Relaxed crystal structures

CaPr2O4 (Pbam), relaxed in r2SCAN:
{"group": "Pbam", "cell": {"a": 6.004, "b": 10.203, "c": 3.545}, "sites": [["Ca", "2a", 0, 0, 0], ["Pr", "4h", 0.0645, 0.3278, 0.5], ["O", "4h", 0.2592, 0.0342, 0.5], ["O", "4g", 0.3451, 0.288, 0]]}

Ra3Pr4O9 (R3), relaxed in r2SCAN:
{"group": "R3", "cell": {"a": 6.409, "c": 26.832}, "sites": [["Ra", "3a", 0, 0, 0.017], ["Ra", "3a", 0, 0, 0.426], ["Ra", "3a", 0, 0, 0.5908], ["Pr", "3a", 0, 0, 0.163], ["Pr", "3a", 0, 0, 0.2891], ["Pr", "3a", 0, 0, 0.7253], ["Pr", "3a", 0, 0, 0.8517], ["O", "9b", 0.573, -0.0052, 0.0084], ["O", "9b", 0.3501, 0.0918, 0.1179], ["O", "9b", 0.6444, 0.9138, 0.8931]]}

Ra3Pr2O6 (R3), relaxed in r2SCAN:
{"group": "R3", "cell": {"a": 6.61, "c": 18.629}, "sites": [["Pr", "3a", 0, 0, 0.0895], ["Pr", "3a", 0, 0, 0.9086], ["Ra", "3a", 0, 0, 0.2851], ["Ra", "3a", 0, 0, 0.7266], ["Ra", "3a", 0, 0, 0.5278], ["O", "9b", 0.284, 0.0342, 0.9921], ["O", "9b", 0.6045, 0.0122, 0.4991]]}

Ra3Pr4O9 (R3), relaxed in PBEsol:
{"group": "R3", "cell": {"a": 6.361, "c": 26.671}, "sites": [["Ra", "3a", 0, 0, 0.017], ["Ra", "3a", 0, 0, 0.4245], ["Ra", "3a", 0, 0, 0.5898], ["Pr", "3a", 0, 0, 0.1617], ["Pr", "3a", 0, 0, 0.2876], ["Pr", "3a", 0, 0, 0.7239], ["Pr", "3a", 0, 0, 0.8504], ["O", "9b", 0.5771, -0.0062, 0.0072], ["O", "9b", 0.3511, 0.0898, 0.1166], ["O", "9b", 0.6432, 0.9175, 0.8916]]}
